Relaxed structures from a DFT study of these cases:
- (diisopropylamino)silane adsorbed on a full inhibitor layer of (dimethylamino)trimethylsilane (bound by SiMe3(NMe2) → SiC5H14N* + ½ H2; 1.9 per nm²) on bare Ru(0001)
- the reaction SiH3(NiPr2) → SiH2(NiPr2)* + H* (SiH3(NiPr2) = (diisopropylamino)silane) at a full inhibitor layer of (dimethylamino)trimethylsilane (bound by SiMe3(NMe2) → SiC5H14N* + ½ H2; 1.9 per nm²) on bare Ru(0001)
- the reaction SiH3(NiPr2) → SiH2(NiPr2)* + H* (SiH3(NiPr2) = (diisopropylamino)silane) at a full inhibitor layer of (dimethylamino)trimethylsilane (bound by SiMe3(NMe2) → SiC5H14N* + ½ H2; 1.9 per nm²), less one molecule per cell, on bare Ru(0001)

They can include metastable forms and reference structures, such as a clean host or a free molecule. Learned potentials proposed many of the starting structures, and made any amorphous part.

A slab (C21H59N4Ru100Si4), relaxed in r2SCAN+rVV10 with the first 50 atoms held:
188
Lattice="13.485 0 0 -6.7425 11.6784 0 0 0 30" pbc="T T F"
Ru 0 1.557 6
Ru 2.697 1.557 6
Ru 5.394 1.557 6
Ru 8.091 1.557 6
Ru 10.788 1.557 6
Ru -1.349 3.893 6
Ru 1.348 3.893 6
Ru 4.045 3.893 6
Ru 6.742 3.893 6
Ru 9.439 3.893 6
Ru -2.697 6.229 6
Ru 0 6.229 6
Ru 2.697 6.229 6
Ru 5.394 6.229 6
Ru 8.091 6.229 6
Ru -4.046 8.564 6
Ru -1.349 8.564 6
Ru 1.348 8.564 6
Ru 4.045 8.564 6
Ru 6.742 8.564 6
Ru -5.394 10.9 6
Ru -2.697 10.9 6
Ru 0 10.9 6
Ru 2.697 10.9 6
Ru 5.394 10.9 6
Ru 1.348 0.779 8.126
Ru 4.045 0.779 8.126
Ru 6.742 0.779 8.126
Ru 9.439 0.779 8.126
Ru 12.136 0.779 8.126
Ru 0 3.114 8.126
Ru 2.697 3.114 8.126
Ru 5.394 3.114 8.126
Ru 8.091 3.114 8.126
Ru 10.788 3.114 8.126
Ru -1.349 5.45 8.126
Ru 1.348 5.45 8.126
Ru 4.045 5.45 8.126
Ru 6.742 5.45 8.126
Ru 9.439 5.45 8.126
Ru -2.697 7.786 8.126
Ru 0 7.786 8.126
Ru 2.697 7.786 8.126
Ru 5.394 7.786 8.126
Ru 8.091 7.786 8.126
Ru -4.046 10.121 8.126
Ru -1.349 10.121 8.126
Ru 1.348 10.121 8.126
Ru 4.045 10.121 8.126
Ru 6.742 10.121 8.126
Ru 5.396 1.552 10.244
Ru 4.045 3.899 10.212
Ru 6.743 3.893 10.243
Ru -2.696 6.222 10.248
Ru -4.053 8.565 10.226
Ru 1.342 8.572 10.241
Ru 6.738 8.555 10.209
Ru -5.393 10.921 10.233
Ru -2.705 10.885 10.204
Ru 5.405 10.9 10.24
Ru 8.094 1.541 10.259
Ru -0.003 1.582 10.287
Ru 2.697 1.585 10.263
Ru 10.785 1.558 10.251
Ru -1.349 3.886 10.252
Ru 1.344 3.901 10.264
Ru 9.45 3.897 10.261
Ru 0.005 6.237 10.255
Ru 2.704 6.231 10.254
Ru 5.408 6.222 10.265
Ru 8.076 6.224 10.258
Ru -1.342 8.579 10.254
Ru 4.057 8.569 10.261
Ru -0.006 10.885 10.262
Ru 2.706 10.887 10.277
Ru 1.369 0.805 12.306
Ru 4.048 0.763 12.286
Ru 6.75 0.801 12.283
Ru 9.428 0.801 12.286
Ru 5.371 3.079 12.256
Ru 8.101 3.059 12.286
Ru 10.763 3.099 12.292
Ru -1.351 5.488 12.289
Ru 1.379 5.501 12.276
Ru 4.037 5.456 12.269
Ru 9.445 5.474 12.301
Ru 5.367 7.729 12.308
Ru -2.664 7.795 12.265
Ru 0.006 7.785 12.288
Ru 2.717 7.772 12.28
Ru -4.078 10.112 12.318
Ru 6.832 10.091 12.339
Ru 12.121 0.819 12.394
Ru 2.688 3.117 12.362
Ru -0.038 3.201 12.386
Ru 6.728 5.347 12.38
Ru 8.153 7.72 12.376
Ru 1.356 10.122 12.41
Ru 4.076 10.091 12.384
Ru -1.339 10.112 12.503
H 6.87 8.632 13.333
C -2.849 10.807 13.763
H 3.979 0.269 14.057
H 11.784 0.82 14.061
H 4.252 10.073 14.114
Si 5.757 10.923 14.164
H 9.468 5.942 14.259
C 8.831 6.892 14.255
H 1.642 1.649 14.412
C 2.337 2.526 14.385
H 7.558 2.826 14.362
H -1.853 5.073 14.456
H -0.257 5.897 14.546
H 2.281 6.031 14.602
H 5.309 3.38 14.693
N 6.859 4.809 14.66
H 5.176 7.143 14.661
H -3.972 7.604 14.743
N 1.285 10.106 14.662
Si -0.548 10.244 14.71
H -3.155 10.421 14.741
H 3.272 2.169 14.833
N -0.216 3.796 14.834
H 8.837 4.014 14.783
H 4.764 5.055 14.834
H 1.2 8.016 14.819
H 8.353 0.499 14.884
H 2.829 8.683 14.94
H 11.45 2.753 15.024
C 7.804 3.725 14.972
C -0.868 5.098 14.972
C 5.543 4.36 15.139
H 3.042 11.169 15.06
H 6.129 1.058 15.239
C 1.782 8.845 15.222
C 1.982 11.234 15.287
Si 1.482 3.762 15.446
Si 7.42 6.37 15.359
H -0.604 1.842 15.531
C -1.067 2.827 15.534
C 5.847 7.363 15.507
H -0.995 7.875 15.491
H 5.996 8.439 15.511
H 7.811 9.763 15.457
C 2.139 5.505 15.554
C 5.905 0.127 15.767
H 1.846 0.432 15.78
C -1.146 8.878 15.89
N 6.132 10.882 15.874
H 7.706 3.402 16.018
H -1.086 5.348 16.023
H 4.858 0.174 16.073
H 3.113 5.471 16.05
H -2.221 8.999 16.05
H 5.534 4.239 16.234
H 1.48 6.102 16.191
H 11.146 0.225 16.294
H 1.702 8.839 16.319
C 7.443 10.339 16.317
H 5.314 7.09 16.424
H 1.849 11.227 16.376
H -1.24 3.144 16.572
H 4.004 9.425 16.64
C -4.995 11.412 16.605
H 6.505 0.095 16.68
H -4.022 10.937 16.765
H -0.661 8.946 16.869
C 5.109 11.284 16.862
H 8.956 5.312 17.013
C 8.077 5.958 17.076
C 1.466 3.29 17.269
C 4.315 10.104 17.431
H 1.51 0.286 17.514
H 1.132 2.276 17.471
H 6.722 8.584 17.452
C 7.421 9.409 17.534
H 8.377 6.857 17.613
H -5.06 8.995 17.646
H -0.577 1.341 17.668
H 2.488 3.374 17.65
H 7.327 5.448 17.69
H 0.847 3.979 17.853
H 3.422 10.468 17.945
C 12.336 0.487 18.015
H 4.903 9.541 18.155
H 7.205 9.953 18.454
H 11.462 0.866 18.551
H 6.197 11.614 18.734

A slab (C21H59N4Ru100Si4), relaxed in r2SCAN+rVV10 with the first 50 atoms held:
188
Lattice="13.485 0 0 -6.7425 11.6784 0 0 0 30" pbc="T T F"
Ru 0 1.557 6
Ru 2.697 1.557 6
Ru 5.394 1.557 6
Ru 8.091 1.557 6
Ru 10.788 1.557 6
Ru -1.349 3.893 6
Ru 1.348 3.893 6
Ru 4.045 3.893 6
Ru 6.742 3.893 6
Ru 9.439 3.893 6
Ru -2.697 6.229 6
Ru 0 6.229 6
Ru 2.697 6.229 6
Ru 5.394 6.229 6
Ru 8.091 6.229 6
Ru -4.046 8.564 6
Ru -1.349 8.564 6
Ru 1.348 8.564 6
Ru 4.045 8.564 6
Ru 6.742 8.564 6
Ru -5.394 10.9 6
Ru -2.697 10.9 6
Ru 0 10.9 6
Ru 2.697 10.9 6
Ru 5.394 10.9 6
Ru 1.348 0.779 8.126
Ru 4.045 0.779 8.126
Ru 6.742 0.779 8.126
Ru 9.439 0.779 8.126
Ru 12.136 0.779 8.126
Ru 0 3.114 8.126
Ru 2.697 3.114 8.126
Ru 5.394 3.114 8.126
Ru 8.091 3.114 8.126
Ru 10.788 3.114 8.126
Ru -1.349 5.45 8.126
Ru 1.348 5.45 8.126
Ru 4.045 5.45 8.126
Ru 6.742 5.45 8.126
Ru 9.439 5.45 8.126
Ru -2.697 7.786 8.126
Ru 0 7.786 8.126
Ru 2.697 7.786 8.126
Ru 5.394 7.786 8.126
Ru 8.091 7.786 8.126
Ru -4.046 10.121 8.126
Ru -1.349 10.121 8.126
Ru 1.348 10.121 8.126
Ru 4.045 10.121 8.126
Ru 6.742 10.121 8.126
Ru 0.003 1.569 10.249
Ru 10.785 1.553 10.25
Ru 4.05 3.901 10.249
Ru 9.443 3.892 10.249
Ru 0.004 6.221 10.249
Ru 8.079 6.227 10.248
Ru -1.342 8.56 10.248
Ru 4.036 8.565 10.248
Ru 6.736 8.561 10.249
Ru 0.01 10.89 10.25
Ru 2.695 1.565 10.25
Ru 5.397 1.565 10.253
Ru 8.09 1.562 10.25
Ru -1.335 3.892 10.256
Ru 1.344 3.888 10.262
Ru 6.738 3.904 10.255
Ru -2.692 6.223 10.253
Ru 2.696 6.228 10.26
Ru 5.4 6.226 10.262
Ru -4.058 8.556 10.252
Ru 1.346 8.572 10.264
Ru -5.395 10.914 10.251
Ru -2.684 10.893 10.251
Ru 2.689 10.89 10.257
Ru 5.386 10.9 10.254
Ru 1.341 0.745 12.33
Ru 4.061 0.795 12.283
Ru 6.738 0.82 12.275
Ru 9.462 0.795 12.289
Ru 12.105 0.752 12.275
Ru 2.73 3.131 12.311
Ru 5.395 3.096 12.29
Ru 8.099 3.088 12.289
Ru 10.765 3.123 12.288
Ru 9.481 5.434 12.273
Ru -1.364 5.458 12.29
Ru 1.372 5.469 12.295
Ru 4.017 5.462 12.295
Ru -2.687 7.765 12.283
Ru 0.004 7.753 12.312
Ru 2.706 7.757 12.294
Ru 5.365 7.801 12.309
Ru 8.125 7.793 12.331
Ru -4.046 10.122 12.277
Ru -1.373 10.148 12.329
Ru 4.064 10.127 12.291
Ru 6.719 10.123 12.283
Ru -0.012 3.101 12.398
Ru 6.764 5.443 12.397
Ru 1.346 10.14 12.401
C 1.267 0.291 14.421
C 8.577 7.931 14.419
C -1.723 10.503 14.411
H 2.987 3.5 14.514
H 0.193 7.38 14.541
H 7.906 3.508 14.637
H 4.935 7.811 14.554
H 9.193 0.406 14.658
N -0.122 2.985 14.69
H 11.242 3.054 14.657
N 6.922 5.389 14.684
H -3.925 7.511 14.688
N 1.304 10.3 14.695
H -6.323 11.324 14.703
H -1.834 11.567 14.679
H 7.439 0.659 14.8
H 11.926 1.419 14.807
H 8.993 4.907 14.8
H -4.919 8.975 14.773
H -2.628 9.986 14.768
H -4.56 11.464 14.767
H 5.557 3.793 14.88
H 0.929 4.812 14.899
H -0.836 4.959 14.904
H 4.812 5.401 14.902
H 2.33 8.456 14.939
H 3.363 9.894 14.9
C 8.269 0.018 15.118
C 12.05 2.463 15.119
C 8.023 4.499 15.107
C 0.005 4.345 15.249
C 5.677 4.823 15.24
Si 1.184 1.888 15.338
Si 7.239 7.061 15.343
C 2.407 9.497 15.262
Si -0.314 9.751 15.333
H 3.626 2.141 15.445
C 2.788 2.841 15.38
H -1.367 7.526 15.358
C -0.334 7.886 15.371
C 5.62 7.987 15.404
H 5.814 9.063 15.435
H 8.38 0.086 16.209
H 11.937 2.529 16.21
H 8.018 4.358 16.196
H 2.821 3.493 16.259
H -0.005 4.324 16.35
H 5.704 4.802 16.341
H 0.141 7.533 16.291
H 5.057 7.713 16.303
H 1.953 6.234 16.383
H 2.405 9.542 16.362
H 3.599 5.881 16.91
C 0.753 1.548 17.143
C 7.768 6.83 17.138
C -0.389 10.282 17.142
H -0.088 0.86 17.246
C 2.635 6.274 17.235
H 8.793 6.462 17.222
H -0.519 11.36 17.262
H 2.768 7.327 17.499
H 1.621 1.071 17.607
H 7.734 7.808 17.629
H -1.262 9.799 17.592
H 0.532 2.446 17.728
H 7.118 6.16 17.709
H 0.484 9.975 17.725
H 1.934 4.444 18.077
H 0.017 5.964 18.097
C 2.101 5.472 18.421
H 5.128 3.865 18.551
H 5.062 7.082 18.718
C 0.752 6.001 18.904
H 0.821 7.041 19.231
H 3.154 2.783 19.359
N 3.077 5.37 19.517
Si 4.043 3.951 19.582
H 0.383 5.403 19.738
C 4.926 7.023 19.799
H 2.835 7.413 19.752
H 5.638 6.288 20.188
C 3.491 6.634 20.15
H 5.187 7.991 20.232
H 4.709 3.855 20.904
C 3.282 6.586 21.66
H 2.244 6.35 21.895
H 3.914 5.82 22.114
H 3.536 7.545 22.118

A slab (C21H59N4Ru100Si4), relaxed in r2SCAN+rVV10 with the first 50 atoms held:
188
Lattice="13.485 0 0 -6.7425 11.6784 0 0 0 30" pbc="T T F"
Ru 0 1.557 6
Ru 2.697 1.557 6
Ru 5.394 1.557 6
Ru 8.091 1.557 6
Ru 10.788 1.557 6
Ru -1.349 3.893 6
Ru 1.348 3.893 6
Ru 4.045 3.893 6
Ru 6.742 3.893 6
Ru 9.439 3.893 6
Ru -2.697 6.229 6
Ru 0 6.229 6
Ru 2.697 6.229 6
Ru 5.394 6.229 6
Ru 8.091 6.229 6
Ru -4.046 8.564 6
Ru -1.349 8.564 6
Ru 1.348 8.564 6
Ru 4.045 8.564 6
Ru 6.742 8.564 6
Ru -5.394 10.9 6
Ru -2.697 10.9 6
Ru 0 10.9 6
Ru 2.697 10.9 6
Ru 5.394 10.9 6
Ru 1.348 0.779 8.126
Ru 4.045 0.779 8.126
Ru 6.742 0.779 8.126
Ru 9.439 0.779 8.126
Ru 12.136 0.779 8.126
Ru 0 3.114 8.126
Ru 2.697 3.114 8.126
Ru 5.394 3.114 8.126
Ru 8.091 3.114 8.126
Ru 10.788 3.114 8.126
Ru -1.349 5.45 8.126
Ru 1.348 5.45 8.126
Ru 4.045 5.45 8.126
Ru 6.742 5.45 8.126
Ru 9.439 5.45 8.126
Ru -2.697 7.786 8.126
Ru 0 7.786 8.126
Ru 2.697 7.786 8.126
Ru 5.394 7.786 8.126
Ru 8.091 7.786 8.126
Ru -4.046 10.121 8.126
Ru -1.349 10.121 8.126
Ru 1.348 10.121 8.126
Ru 4.045 10.121 8.126
Ru 6.742 10.121 8.126
Ru 0.003 1.569 10.25
Ru 10.785 1.553 10.25
Ru 4.051 3.902 10.249
Ru 9.443 3.892 10.249
Ru 0.004 6.22 10.249
Ru 8.078 6.226 10.247
Ru -1.342 8.56 10.25
Ru 4.036 8.565 10.248
Ru 6.736 8.562 10.247
Ru 2.695 1.565 10.251
Ru 5.397 1.565 10.254
Ru 8.089 1.562 10.251
Ru -1.335 3.892 10.257
Ru 1.344 3.888 10.262
Ru 6.739 3.904 10.256
Ru -2.692 6.222 10.253
Ru 2.697 6.228 10.259
Ru 5.401 6.225 10.263
Ru -4.058 8.556 10.251
Ru 1.346 8.572 10.264
Ru -5.395 10.915 10.251
Ru -2.684 10.893 10.253
Ru 0.009 10.89 10.251
Ru 2.689 10.89 10.257
Ru 5.387 10.9 10.253
Ru 1.342 0.748 12.333
Ru 4.06 0.798 12.283
Ru 6.738 0.82 12.276
Ru 9.461 0.795 12.289
Ru 12.106 0.751 12.275
Ru 2.731 3.132 12.311
Ru 5.395 3.096 12.291
Ru 8.099 3.087 12.29
Ru 10.764 3.123 12.288
Ru 9.48 5.432 12.274
Ru -1.364 5.457 12.289
Ru 1.374 5.468 12.294
Ru 4.017 5.46 12.295
Ru -2.689 7.767 12.283
Ru 0.005 7.751 12.312
Ru 2.706 7.756 12.292
Ru 5.368 7.801 12.31
Ru 8.127 7.794 12.325
Ru -4.046 10.12 12.276
Ru -1.372 10.148 12.333
Ru 4.064 10.129 12.289
Ru 6.72 10.124 12.281
Ru -0.013 3.103 12.398
Ru 6.765 5.442 12.399
Ru 1.348 10.14 12.4
C 1.266 0.307 14.43
C 8.6 7.947 14.403
C -1.7 10.488 14.425
H 2.954 3.539 14.542
H 0.237 7.365 14.514
H 4.933 7.828 14.493
H 11.225 3.041 14.646
H 9.194 0.402 14.664
N -0.139 2.99 14.694
H 7.906 3.531 14.677
N 6.926 5.412 14.692
H -3.91 7.516 14.682
N 1.317 10.289 14.693
H -6.319 11.334 14.709
H -1.801 11.552 14.692
H 7.438 0.644 14.809
H 11.922 1.41 14.795
H 8.996 4.93 14.809
H -4.889 8.991 14.758
H -2.609 9.979 14.781
H -4.557 11.486 14.775
H 5.56 3.823 14.921
H 0.897 4.827 14.929
H -0.869 4.96 14.88
H 4.815 5.427 14.904
H 2.357 8.452 14.93
H 3.38 9.899 14.89
C 8.273 0.007 15.123
C 12.035 2.454 15.111
C 8.027 4.529 15.128
Si 1.172 1.902 15.349
C -0.034 4.352 15.252
C 5.679 4.859 15.259
Si 7.243 7.096 15.319
H -1.357 7.505 15.266
C -0.323 7.855 15.334
C 5.62 8.013 15.341
C 2.427 9.494 15.254
Si -0.293 9.721 15.334
H 3.614 2.168 15.436
C 2.771 2.864 15.398
H 5.801 9.091 15.376
H 8.385 0.069 16.215
H 11.914 2.516 16.201
H 8.027 4.412 16.221
H 5.06 7.729 16.239
H 2.809 3.497 16.292
H 0.11 7.461 16.259
H -0.08 4.336 16.352
H 5.7 4.869 16.36
H 2.43 9.54 16.353
H 3.477 6.29 16.693
H 1.863 5.621 16.964
C 7.732 6.92 17.13
C 0.737 1.564 17.153
H 2.15 7.341 17.189
C -0.348 10.222 17.153
H -0.115 0.889 17.261
C 2.59 6.351 17.323
H 8.741 6.523 17.259
H -0.475 11.298 17.293
H 1.597 1.073 17.617
H 7.716 7.92 17.575
H -1.215 9.733 17.608
H 0.532 2.469 17.734
H 7.042 6.302 17.71
H 4.497 9.222 17.71
H 0.533 9.907 17.72
H 3.447 5.13 18.839
C 2.931 6.097 18.787
C 4.346 9.472 18.76
H 3.941 10.486 18.821
H 2.446 8.522 18.888
H 1.033 5.17 19.265
N 3.89 7.093 19.298
H 5.321 9.471 19.252
C 3.399 8.477 19.426
H 5.753 5.313 19.574
C 1.663 5.982 19.634
H 1.072 6.901 19.591
Si 5.185 6.5 20.263
H 6.222 7.549 20.418
H 1.905 5.78 20.679
C 3.127 8.878 20.876
H 2.692 9.879 20.928
H 2.444 8.179 21.36
H 4.057 8.895 21.452
H 4.802 6.054 21.638

A slab (C21H59N4Ru100Si4), relaxed in r2SCAN+rVV10 with the first 50 atoms held:
188
Lattice="13.485 0 0 -6.7425 11.6784 0 0 0 30" pbc="T T F"
Ru 0 1.557 6
Ru 2.697 1.557 6
Ru 5.394 1.557 6
Ru 8.091 1.557 6
Ru 10.788 1.557 6
Ru -1.349 3.893 6
Ru 1.348 3.893 6
Ru 4.045 3.893 6
Ru 6.742 3.893 6
Ru 9.439 3.893 6
Ru -2.697 6.229 6
Ru 0 6.229 6
Ru 2.697 6.229 6
Ru 5.394 6.229 6
Ru 8.091 6.229 6
Ru -4.046 8.564 6
Ru -1.349 8.564 6
Ru 1.348 8.564 6
Ru 4.045 8.564 6
Ru 6.742 8.564 6
Ru -5.394 10.9 6
Ru -2.697 10.9 6
Ru 0 10.9 6
Ru 2.697 10.9 6
Ru 5.394 10.9 6
Ru 1.348 0.779 8.126
Ru 4.045 0.779 8.126
Ru 6.742 0.779 8.126
Ru 9.439 0.779 8.126
Ru 12.136 0.779 8.126
Ru 0 3.114 8.126
Ru 2.697 3.114 8.126
Ru 5.394 3.114 8.126
Ru 8.091 3.114 8.126
Ru 10.788 3.114 8.126
Ru -1.349 5.45 8.126
Ru 1.348 5.45 8.126
Ru 4.045 5.45 8.126
Ru 6.742 5.45 8.126
Ru 9.439 5.45 8.126
Ru -2.697 7.786 8.126
Ru 0 7.786 8.126
Ru 2.697 7.786 8.126
Ru 5.394 7.786 8.126
Ru 8.091 7.786 8.126
Ru -4.046 10.121 8.126
Ru -1.349 10.121 8.126
Ru 1.348 10.121 8.126
Ru 4.045 10.121 8.126
Ru 6.742 10.121 8.126
Ru 0.008 1.567 10.25
Ru 2.693 1.565 10.24
Ru 5.399 1.57 10.246
Ru -2.686 6.22 10.245
Ru 8.078 6.23 10.25
Ru -1.337 8.561 10.239
Ru 4.044 8.566 10.249
Ru 6.734 8.558 10.239
Ru 5.383 10.895 10.245
Ru 8.095 1.558 10.251
Ru 10.782 1.56 10.251
Ru -1.338 3.889 10.253
Ru 1.348 3.885 10.262
Ru 4.046 3.892 10.251
Ru 6.74 3.903 10.255
Ru 9.44 3.889 10.25
Ru 0 6.228 10.25
Ru 2.698 6.226 10.26
Ru 5.403 6.231 10.261
Ru -4.058 8.572 10.253
Ru 1.342 8.569 10.262
Ru -5.381 10.907 10.254
Ru -2.697 10.883 10.254
Ru 0.006 10.887 10.253
Ru 2.689 10.894 10.254
Ru 12.128 0.745 12.293
Ru 1.304 0.756 12.341
Ru 4.035 0.773 12.299
Ru 6.721 0.799 12.299
Ru 9.449 0.805 12.292
Ru 2.721 3.12 12.296
Ru 5.361 3.13 12.288
Ru 8.11 3.091 12.292
Ru 10.76 3.109 12.29
Ru 4.028 5.444 12.297
Ru -1.315 5.466 12.287
Ru 1.359 5.471 12.296
Ru 9.475 5.46 12.293
Ru -2.694 7.8 12.3
Ru -0.003 7.76 12.297
Ru 2.714 7.765 12.295
Ru 5.373 7.804 12.294
Ru 8.138 7.759 12.338
Ru -4.044 10.122 12.303
Ru 4.049 10.086 12.286
Ru 6.757 10.111 12.301
Ru -1.346 10.171 12.343
Ru 0.002 3.144 12.406
Ru 6.715 5.439 12.408
Ru 1.382 10.096 12.411
C 0.03 0.225 14.031
C 9.225 6.935 14.032
C -1.152 11.516 14.042
H 12.375 0.447 14.146
H 6.352 0.714 14.156
H 9.601 5.838 14.151
H 4.67 0.289 14.474
H -3.409 7.508 14.464
H 6.842 10.879 14.461
N -0.022 3.095 14.742
N 6.786 5.431 14.737
H 11.402 2.572 14.846
H 6.643 3.329 14.82
H 8.307 3.944 14.806
H -1.742 4.31 14.818
N 1.368 10.133 14.761
H 3.277 11.022 14.828
H 8.682 0.503 14.852
H 0.436 5.145 14.932
H 6.142 8.599 14.944
H 3.026 2.035 15.009
H 1.849 4.081 14.964
H 4.799 4.757 14.965
H 4.977 6.516 14.978
H -1.081 8.033 14.965
H 1.298 8.02 14.982
H 2.921 8.72 14.964
C -1.401 3.347 15.215
C 7.299 4.122 15.198
C 2.273 11.207 15.226
Si 0.587 1.47 15.296
C 0.814 4.181 15.297
C 5.432 5.583 15.314
Si 7.858 6.792 15.291
C 1.894 8.868 15.321
Si -0.345 10.411 15.309
C 2.396 1.519 15.738
C 6.86 8.309 15.717
C -1.18 8.799 15.739
H 2.745 0.481 15.791
H 7.561 9.142 15.839
H -2.249 9.004 15.859
H -1.447 3.379 16.313
H 7.321 4.066 16.294
H 2.327 11.237 16.323
H 0.772 4.178 16.395
H 5.467 5.554 16.414
H 1.906 8.899 16.421
H 2.536 1.968 16.726
H 6.335 8.167 16.667
H -0.802 8.408 16.689
H 6.858 0.709 16.791
H 12.132 0.894 16.801
H 9.362 5.451 16.795
C -0.279 1.055 16.917
C 8.654 6.273 16.916
C -0.29 11.381 16.922
H 4.961 2.9 16.981
H 3.517 6.598 17.054
H 1.774 6.33 17.171
H 0.153 0.125 17.302
H 2.945 4.2 17.28
H 9.208 7.129 17.315
H -1.317 11.49 17.288
H -0.128 1.822 17.684
H 7.917 5.983 17.67
C 2.718 6.264 17.717
H 0.284 10.88 17.707
C 2.951 4.826 18.18
Si 5.105 3.164 18.432
H 0.844 4.474 18.608
H 2.656 6.958 18.559
H 6.542 3.308 18.787
N 4.277 4.632 18.787
H 5.695 6.917 18.919
C 1.817 4.352 19.092
H 4.599 1.955 19.153
H 1.941 3.298 19.354
H 6.694 5.66 19.658
C 5.809 6.284 19.8
H 1.793 4.932 20.018
C 4.571 5.415 19.999
H 3.719 6.083 20.157
H 5.985 6.923 20.669
H 5.564 3.872 21.164
C 4.704 4.543 21.247
H 3.812 3.933 21.396
H 4.856 5.159 22.136

A slab (C15H42N3Ru100Si3), relaxed in r2SCAN+rVV10 with the first 50 atoms held:
163
Lattice="13.485 0 0 -6.7425 11.6784 0 0 0 25" pbc="T T F"
Ru 0 1.557 6
Ru 2.697 1.557 6
Ru 5.394 1.557 6
Ru 8.091 1.557 6
Ru 10.788 1.557 6
Ru -1.349 3.893 6
Ru 1.348 3.893 6
Ru 4.045 3.893 6
Ru 6.742 3.893 6
Ru 9.439 3.893 6
Ru -2.697 6.229 6
Ru 0 6.229 6
Ru 2.697 6.229 6
Ru 5.394 6.229 6
Ru 8.091 6.229 6
Ru -4.046 8.564 6
Ru -1.349 8.564 6
Ru 1.348 8.564 6
Ru 4.045 8.564 6
Ru 6.742 8.564 6
Ru -5.394 10.9 6
Ru -2.697 10.9 6
Ru 0 10.9 6
Ru 2.697 10.9 6
Ru 5.394 10.9 6
Ru 1.348 0.779 8.126
Ru 4.045 0.779 8.126
Ru 6.742 0.779 8.126
Ru 9.439 0.779 8.126
Ru 12.136 0.779 8.126
Ru 0 3.114 8.126
Ru 2.697 3.114 8.126
Ru 5.394 3.114 8.126
Ru 8.091 3.114 8.126
Ru 10.788 3.114 8.126
Ru -1.349 5.45 8.126
Ru 1.348 5.45 8.126
Ru 4.045 5.45 8.126
Ru 6.742 5.45 8.126
Ru 9.439 5.45 8.126
Ru -2.697 7.786 8.126
Ru 0 7.786 8.126
Ru 2.697 7.786 8.126
Ru 5.394 7.786 8.126
Ru 8.091 7.786 8.126
Ru -4.046 10.121 8.126
Ru -1.349 10.121 8.126
Ru 1.348 10.121 8.126
Ru 4.045 10.121 8.126
Ru 6.742 10.121 8.126
Ru 2.695 1.565 10.239
Ru 5.397 1.568 10.245
Ru 4.046 3.892 10.249
Ru 9.44 3.889 10.25
Ru -2.688 6.221 10.246
Ru -0.001 6.228 10.25
Ru -1.339 8.56 10.239
Ru 4.045 8.567 10.249
Ru 6.734 8.559 10.24
Ru 5.384 10.896 10.245
Ru 0.008 1.568 10.252
Ru 8.095 1.558 10.25
Ru 10.783 1.559 10.252
Ru -1.338 3.887 10.255
Ru 1.348 3.885 10.261
Ru 6.742 3.903 10.254
Ru 2.697 6.227 10.256
Ru 5.402 6.232 10.261
Ru 8.078 6.23 10.252
Ru -4.058 8.569 10.252
Ru 1.342 8.569 10.261
Ru -5.383 10.908 10.252
Ru -2.695 10.885 10.252
Ru 0.007 10.887 10.252
Ru 2.688 10.894 10.255
Ru 12.13 0.75 12.297
Ru 1.307 0.756 12.338
Ru 4.037 0.769 12.298
Ru 6.724 0.799 12.298
Ru 9.447 0.804 12.293
Ru 2.722 3.118 12.294
Ru 5.361 3.129 12.286
Ru 8.113 3.093 12.293
Ru 10.762 3.108 12.293
Ru 4.026 5.443 12.294
Ru -1.317 5.467 12.288
Ru 1.356 5.472 12.293
Ru 9.47 5.456 12.297
Ru -2.696 7.799 12.298
Ru -0.005 7.761 12.295
Ru 2.715 7.768 12.292
Ru 5.373 7.804 12.294
Ru 8.136 7.758 12.339
Ru -4.045 10.12 12.3
Ru 4.05 10.088 12.287
Ru 6.758 10.114 12.3
Ru -1.346 10.168 12.34
Ru 0.009 3.151 12.41
Ru 6.708 5.437 12.409
Ru 1.38 10.093 12.413
C 0.052 0.246 14.039
C 9.2 6.921 14.044
C -1.156 11.515 14.039
H 12.399 0.476 14.158
H 6.355 0.705 14.159
H 9.575 5.825 14.16
H 4.67 0.289 14.476
H -3.438 7.494 14.479
H 6.862 10.903 14.474
N 6.739 5.437 14.75
N 1.352 10.106 14.748
N 0.017 3.122 14.751
H 6.57 3.338 14.825
H -1.699 4.344 14.84
H 3.265 10.989 14.837
H 8.674 0.474 14.869
H 3.061 2.04 14.935
H 11.439 2.609 14.87
H 8.238 3.928 14.856
H 1.893 4.1 14.949
H 4.744 4.788 14.947
H 0.485 5.17 14.945
H -1.122 8.013 14.935
H 6.134 8.616 14.932
H 2.893 8.681 14.942
H 4.938 6.545 14.963
H 1.264 7.993 14.952
C -1.358 3.379 15.234
C 7.224 4.121 15.223
C 2.259 11.172 15.231
Si 0.631 1.498 15.293
C 0.866 4.204 15.299
C 5.378 5.608 15.305
Si 7.826 6.789 15.297
C 1.867 8.833 15.299
Si -0.362 10.386 15.291
C 2.45 1.565 15.707
C 6.846 8.322 15.708
C -1.216 8.78 15.708
H 2.799 0.532 15.806
H -2.283 9 15.82
H 7.562 9.144 15.819
H -1.394 3.411 16.331
H 7.218 4.065 16.32
H 2.305 11.187 16.329
H 0.846 4.199 16.4
H 5.394 5.583 16.406
H 1.877 8.855 16.399
H 2.614 2.072 16.664
H 6.32 8.203 16.66
H -0.851 8.384 16.661
H 6.839 0.657 16.816
H 12.195 0.915 16.807
H 9.303 5.438 16.822
C -0.216 1.074 16.921
C 8.613 6.277 16.93
C -0.303 11.325 16.923
H 0.216 0.141 17.296
H 9.187 7.127 17.311
H -1.327 11.417 17.299
H -0.063 1.834 17.693
H 7.875 6.017 17.695
H 0.278 10.807 17.691
